Relaxed structures: I4/mmm Ba2SnO4(001) on Fd-3m Ge(110)

4 cells of Ba2SnO4(001) on 3 of Ge(110), with [1-10] along [001]; the film is strained by +2.4% and −3.5% in the plane and +0.7% along its normal. The learned potential PET-MAD placed the film on the substrate, for up to three pairs of terminations. DFT then relaxed up to 6 Å on each side of the interface, with the rest of the substrate held and the rest of the film rigid, and the same atoms of each slab alone.

The interface (24 Ba, 66 Ge, 6 H, 48 O and 12 Sn atoms), relaxed in r2SCAN+rVV10:
156
Lattice="0 5.658 0 -12.0024 0 0 0 0 56" pbc="T T F"
H -11.991 1.942 7.164
H -7.991 1.942 7.164
H -3.99 1.942 7.164
H -10.001 5.136 7.16
H -6 5.136 7.16
H -1.999 5.136 7.16
Ge -11.999 2.852 8.406
Ge -7.998 2.852 8.406
Ge -3.997 2.852 8.406
Ge -9.998 4.229 8.406
Ge -5.997 4.229 8.406
Ge -1.997 4.229 8.406
Ge -9.998 0.001 10.377
Ge -5.998 0.001 10.377
Ge -1.997 0.001 10.377
Ge -11.998 1.418 10.377
Ge -7.998 1.418 10.377
Ge -3.997 1.418 10.377
Ge -12.001 2.829 12.38
Ge -8 2.829 12.38
Ge -3.999 2.829 12.38
Ge -9.999 4.246 12.379
Ge -5.999 4.246 12.379
Ge -1.998 4.246 12.379
Ge -10.002 0 14.38
Ge -6.001 0 14.38
Ge -2 0 14.38
Ge -8.002 1.415 14.38
Ge -4.001 1.415 14.38
Ge 0 1.415 14.38
Ge -8.002 2.829 16.381
Ge -4.001 2.829 16.381
Ge 0 2.829 16.381
Ge -10.002 4.244 16.381
Ge -6.001 4.244 16.381
Ge -2 4.244 16.381
Ge -10.002 0 18.381
Ge -6.001 0 18.381
Ge -2 0 18.381
Ge -8.002 1.415 18.381
Ge -4.001 1.415 18.381
Ge 0 1.415 18.381
Ge -8.002 2.829 20.381
Ge -4.001 2.829 20.381
Ge 0 2.829 20.381
Ge -10.002 4.244 20.381
Ge -6.001 4.244 20.381
Ge -2 4.244 20.381
Ge -10.002 0 22.382
Ge -6.001 0 22.382
Ge -2 0 22.382
Ge -8.002 1.415 22.382
Ge -4.001 1.415 22.382
Ge 0 1.415 22.382
Ge -8.012 2.914 24.337
Ge -2.011 4.159 24.338
Ge -11.983 2.834 24.362
Ge -5.982 4.24 24.362
Ge -4.012 2.696 24.476
Ge -10.013 4.378 24.477
Ge -0.183 1.548 26.441
Ge -7.878 1.701 26.438
Ge -1.877 5.374 26.438
Ge -6.184 5.527 26.441
Ge -9.986 0.317 26.5
Ge -3.985 1.1 26.502
Ge -1.218 3.339 27.96
Ge -7.219 3.736 27.96
Ge -3.39 2.12 28.616
Ge -9.39 4.957 28.615
Ge -11.052 3.207 29.344
Ge -5.051 3.873 29.343
O -11.291 3.535 31.239
O -5.289 3.546 31.238
Ba -11.181 0.634 31.368
O -1.945 0.674 31.408
O -7.947 0.752 31.408
Ba -5.18 0.79 31.368
Ba -8.099 3.52 31.369
Ba -2.098 3.562 31.369
O -9.659 2.115 33.311
O -3.633 2.158 33.3
O -9.634 4.924 33.299
O -3.657 4.968 33.31
Sn -8.113 0.711 33.384
Sn -2.111 0.714 33.385
Sn -11.118 3.524 33.45
Sn -5.117 3.559 33.45
O -0.599 2.14 33.472
O -6.59 2.153 33.486
O -6.6 4.943 33.471
O -0.588 4.93 33.486
Ba -11.093 0.704 35.353
O -8.199 0.71 35.444
Ba -5.092 0.721 35.353
O -2.197 0.715 35.444
Ba -8.138 3.54 35.352
Ba -2.137 3.543 35.352
O -11.018 3.531 35.513
O -5.018 3.552 35.513
O -11.116 0.712 37.998
O -5.115 0.712 37.998
O -8.116 3.541 37.998
O -2.114 3.541 37.998
Ba -8.115 0.713 38.115
Ba -2.114 0.713 38.115
Ba -11.116 3.542 38.115
Ba -5.115 3.542 38.115
Sn -11.116 0.712 40.077
Sn -5.115 0.712 40.077
O -9.615 2.127 40.078
O -6.614 2.127 40.076
O -3.614 2.127 40.078
O -0.613 2.127 40.076
Sn -8.115 3.541 40.077
Sn -2.114 3.541 40.077
O -9.615 4.957 40.076
O -6.615 4.956 40.078
O -3.614 4.957 40.076
O -0.614 4.956 40.078
Ba -8.115 0.713 42.039
Ba -2.114 0.713 42.039
Ba -11.115 3.542 42.039
Ba -5.114 3.542 42.039
O -11.116 0.712 42.157
O -5.115 0.712 42.157
O -8.116 3.541 42.157
O -2.115 3.541 42.157
O -8.113 0.715 44.672
O -2.112 0.715 44.672
O -11.114 3.544 44.672
O -5.113 3.544 44.672
Ba -11.119 0.713 44.79
Ba -5.118 0.713 44.79
Ba -8.119 3.542 44.79
Ba -2.118 3.542 44.79
Sn -8.117 0.712 46.747
Sn -2.115 0.712 46.747
O -9.616 2.128 46.744
O -6.615 2.127 46.746
O -3.615 2.128 46.744
O -0.614 2.127 46.746
Sn -11.117 3.541 46.747
Sn -5.116 3.541 46.747
O -9.615 4.956 46.746
O -6.615 4.957 46.744
O -3.614 4.956 46.746
O -0.614 4.957 46.744
Ba -11.111 0.713 48.704
Ba -5.11 0.713 48.704
Ba -8.111 3.542 48.704
Ba -2.109 3.542 48.704
O -8.115 0.713 48.793
O -2.114 0.713 48.793
O -11.115 3.542 48.793
O -5.114 3.542 48.793

The strained slab of I4/mmm Ba2SnO4(001) alone (24 Ba, 48 O and 12 Sn atoms), relaxed in r2SCAN+rVV10:
84
Lattice="0 5.658 0 -12.0024 0 0 0 0 30.72" pbc="T T F"
O -8.127 0.716 6.638
O -2.126 0.716 6.638
O -11.128 3.545 6.638
O -5.127 3.545 6.638
Ba -11.128 0.717 6.742
Ba -5.127 0.717 6.742
Ba -8.127 3.546 6.742
Ba -2.126 3.546 6.742
Sn -8.127 0.717 8.685
Sn -2.126 0.717 8.685
O -9.628 2.131 8.688
O -6.627 2.131 8.688
O -3.627 2.131 8.688
O -0.626 2.131 8.688
Sn -11.128 3.546 8.685
Sn -5.127 3.546 8.685
O -9.628 4.96 8.688
O -6.627 4.96 8.688
O -3.626 4.96 8.688
O -0.626 4.96 8.688
Ba -11.129 0.717 10.65
Ba -5.127 0.717 10.65
Ba -8.128 3.546 10.65
Ba -2.127 3.546 10.65
O -8.127 0.717 10.762
O -2.126 0.717 10.762
O -11.128 3.546 10.762
O -5.127 3.546 10.762
O -11.129 0.716 13.283
O -5.128 0.716 13.283
O -8.128 3.545 13.283
O -2.127 3.545 13.283
Ba -8.128 0.717 13.4
Ba -2.126 0.717 13.4
Ba -11.128 3.546 13.4
Ba -5.127 3.546 13.4
Sn -11.128 0.716 15.362
Sn -5.127 0.716 15.362
O -9.628 2.131 15.363
O -6.627 2.132 15.361
O -3.627 2.131 15.363
O -0.625 2.132 15.361
Sn -8.128 3.545 15.362
Sn -2.127 3.545 15.362
O -9.627 4.961 15.361
O -6.627 4.96 15.363
O -3.626 4.961 15.361
O -0.626 4.96 15.363
Ba -8.127 0.718 17.323
Ba -2.126 0.718 17.323
Ba -11.128 3.547 17.323
Ba -5.127 3.547 17.323
O -11.129 0.717 17.442
O -5.128 0.717 17.442
O -8.128 3.546 17.442
O -2.127 3.546 17.442
O -8.126 0.719 19.957
O -2.125 0.719 19.957
O -11.127 3.548 19.957
O -5.125 3.548 19.957
Ba -11.132 0.717 20.075
Ba -5.131 0.717 20.075
Ba -8.131 3.546 20.075
Ba -2.13 3.546 20.075
Sn -8.129 0.716 22.032
Sn -2.128 0.716 22.032
O -9.628 2.132 22.029
O -6.627 2.131 22.031
O -3.627 2.132 22.029
O -0.626 2.131 22.031
Sn -11.13 3.545 22.032
Sn -5.128 3.545 22.032
O -9.628 4.96 22.031
O -6.628 4.961 22.029
O -3.627 4.96 22.031
O -0.626 4.961 22.029
Ba -11.124 0.718 23.989
Ba -5.122 0.718 23.989
Ba -8.123 3.547 23.989
Ba -2.122 3.547 23.989
O -8.127 0.717 24.078
O -2.126 0.717 24.078
O -11.128 3.546 24.078
O -5.127 3.546 24.078
